Relaxed structures: Amm2 BaTiO3(010) on I-42d CuInSe2(110)

2 cells of BaTiO3(010) on 1 of CuInSe2(110), with [10-1] along [1-11]; the film is strained by +3.0% and +2.2% in the plane and −0.7% along its normal. The learned potential PET-MAD placed the film on the substrate, for up to three pairs of terminations. DFT then relaxed up to 6 Å on each side of the interface, with the rest of the substrate held and the rest of the film rigid, and the same atoms of each slab alone.

The interface (14 Ba, 11 Cu, 11 In, 42 O, 22 Se and 14 Ti atoms), relaxed in r2SCAN+rVV10:
114
Lattice="7.1032 0 0 -2.3901 6.689 0 0 0 56" pbc="T T F"
Se 2.552 0.927 7.457
Se 4.715 4.078 7.624
Cu 2.667 3.074 8.345
In -1.908 6.515 8.329
Cu 3.309 0.126 9.566
Se 1.193 4.343 9.669
In 5.916 3.265 9.771
Se 5.732 0.689 9.902
Se 2.285 0.762 11.67
In 2.359 3.377 11.793
Cu 4.705 6.684 11.777
Se 4.801 4.273 11.928
Se 5.988 0.937 13.718
In 3.552 0 13.842
Cu -1.195 3.345 13.842
Se 1.099 4.08 13.965
Se 4.65 4.08 15.764
In 0 0 15.887
Cu 2.357 3.345 15.887
Se 2.436 0.937 16.011
Se 1.241 4.282 17.809
Cu 3.552 0 17.933
In -1.195 3.345 17.933
Se 5.845 0.735 18.057
Se 2.294 0.735 19.855
Cu 0 0 19.979
In 2.357 3.345 19.979
Se 4.793 4.282 20.102
Se 5.988 0.937 21.901
In 3.552 0 22.024
Cu -1.195 3.345 22.024
Se 1.099 4.08 22.148
Se 4.635 4.071 23.925
Cu 2.348 3.351 24.075
In -2.385 6.674 24.06
Se 2.423 0.956 24.186
Se 1.205 4.343 25.946
In -1.153 3.295 26.042
Cu 3.47 0.034 26.146
Se 5.809 0.714 26.22
Cu -1.976 6.556 27.598
Se 2.444 0.871 28.148
Se 4.725 4.265 28.115
In 2.102 3.498 28.233
O 0.293 2.759 29.346
O 2.243 5.515 29.32
Ba 4.748 1.637 30.316
Ba -0.15 5.108 30.482
O -0.033 0.107 30.594
Ti 0.982 1.729 30.65
O 2.586 3.285 30.635
Ti 3.324 5.07 30.659
O 2.442 0.813 31.876
O 4.835 4.178 31.889
O 0.055 2.528 32.019
O 2.378 5.845 32.008
Ti 3.355 0.015 33.32
O 4.77 1.753 33.3
Ti 5.714 3.34 33.311
O 0.027 5.118 33.336
Ba 7.019 0.017 33.382
Ba 2.287 3.355 33.372
O 2.4 0.866 34.692
O 4.755 4.193 34.691
O 0.021 2.522 34.789
O 2.381 5.877 34.788
O 0.048 0.086 36.149
Ti 0.975 1.689 36.15
Ba 4.642 1.692 36.149
O 2.404 3.431 36.149
Ba -0.104 5.037 36.149
Ti 3.331 5.033 36.15
O 0.058 2.516 37.542
O 2.415 5.861 37.542
O 2.431 0.846 37.572
O 4.788 4.19 37.572
Ti 3.348 0.016 38.964
Ba 7.016 0.02 38.963
O 4.777 1.759 38.963
Ba 2.269 3.365 38.963
Ti 5.705 3.361 38.964
O 0.031 5.103 38.963
O 2.432 0.844 40.356
O 0.058 2.518 40.386
O 4.788 4.189 40.356
O 2.414 5.862 40.386
O 0.048 0.086 41.778
Ti 0.975 1.689 41.778
Ba 4.642 1.692 41.778
O 2.404 3.431 41.778
Ba -0.104 5.037 41.778
Ti 3.331 5.033 41.778
O 2.431 0.846 43.201
O 0.058 2.516 43.171
O 4.788 4.19 43.201
O 2.415 5.861 43.171
Ti 3.363 0.011 44.617
Ba 7.044 0.006 44.552
O 4.775 1.767 44.612
Ba 2.297 3.35 44.552
Ti 5.72 3.355 44.617
O 0.028 5.111 44.612
O 0.044 2.516 45.878
O 2.4 5.861 45.878
O 2.506 0.804 46.075
O 4.863 4.148 46.075
Ti 0.903 1.786 47.295
Ti 3.26 5.13 47.295
O 0.12 0.024 47.356
O 2.476 3.369 47.356
Ba 4.684 1.678 47.502
Ba -0.062 5.023 47.502
O -0.023 2.568 48.533
O 2.334 5.912 48.533

The strained slab of Amm2 BaTiO3(010) alone (14 Ba, 42 O and 14 Ti atoms), relaxed in r2SCAN+rVV10:
70
Lattice="7.1032 0 0 -2.3901 6.689 0 0 0 33.6" pbc="T T F"
O -0.075 2.584 7.247
O 2.274 5.937 7.25
Ba 4.662 1.7 8.269
Ba -0.079 5.036 8.27
O 0.067 0.042 8.42
O 2.428 3.394 8.42
Ti 0.87 1.802 8.473
Ti 3.227 5.156 8.472
O 2.473 0.812 9.665
O 4.831 4.156 9.669
O 0.012 2.52 9.898
O 2.369 5.867 9.9
Ti 3.318 0.033 11.139
O 4.734 1.779 11.14
Ti 5.674 3.377 11.14
O -0.01 5.124 11.14
Ba 7.002 0.031 11.212
Ba 2.255 3.377 11.21
O 2.358 0.883 12.51
O 4.715 4.227 12.511
O -0.011 2.549 12.633
O 2.346 5.894 12.633
O 0.014 0.108 13.985
Ti 0.941 1.71 13.985
Ba 4.609 1.714 13.984
O 2.371 3.452 13.985
Ba -0.138 5.058 13.984
Ti 3.298 5.054 13.985
O 2.398 0.867 15.408
O 0.025 2.538 15.378
O 4.754 4.211 15.408
O 2.382 5.882 15.378
Ti 3.314 0.038 16.8
Ba 6.982 0.041 16.799
O 4.744 1.78 16.799
Ba 2.236 3.386 16.799
Ti 5.671 3.382 16.8
O -0.003 5.124 16.799
O 2.398 0.865 18.192
O 0.024 2.539 18.222
O 4.755 4.21 18.192
O 2.381 5.883 18.222
O 0.014 0.108 19.614
Ti 0.941 1.71 19.614
Ba 4.609 1.714 19.613
O 2.371 3.452 19.614
Ba -0.138 5.058 19.613
Ti 3.298 5.054 19.614
O 2.398 0.867 21.037
O 0.025 2.538 21.007
O 4.754 4.211 21.037
O 2.382 5.882 21.007
Ba 7.01 0.027 22.388
O 4.741 1.788 22.447
Ba 2.264 3.372 22.388
O -0.005 5.132 22.447
Ti 3.33 0.032 22.453
Ti 5.686 3.377 22.453
O 0.01 2.538 23.714
O 2.367 5.882 23.714
O 2.473 0.825 23.91
O 4.829 4.169 23.91
Ti 0.87 1.807 25.131
Ti 3.226 5.151 25.131
O 0.086 0.045 25.192
O 2.443 3.39 25.192
Ba 4.651 1.699 25.338
Ba -0.096 5.044 25.338
O -0.056 2.589 26.369
O 2.301 5.934 26.369
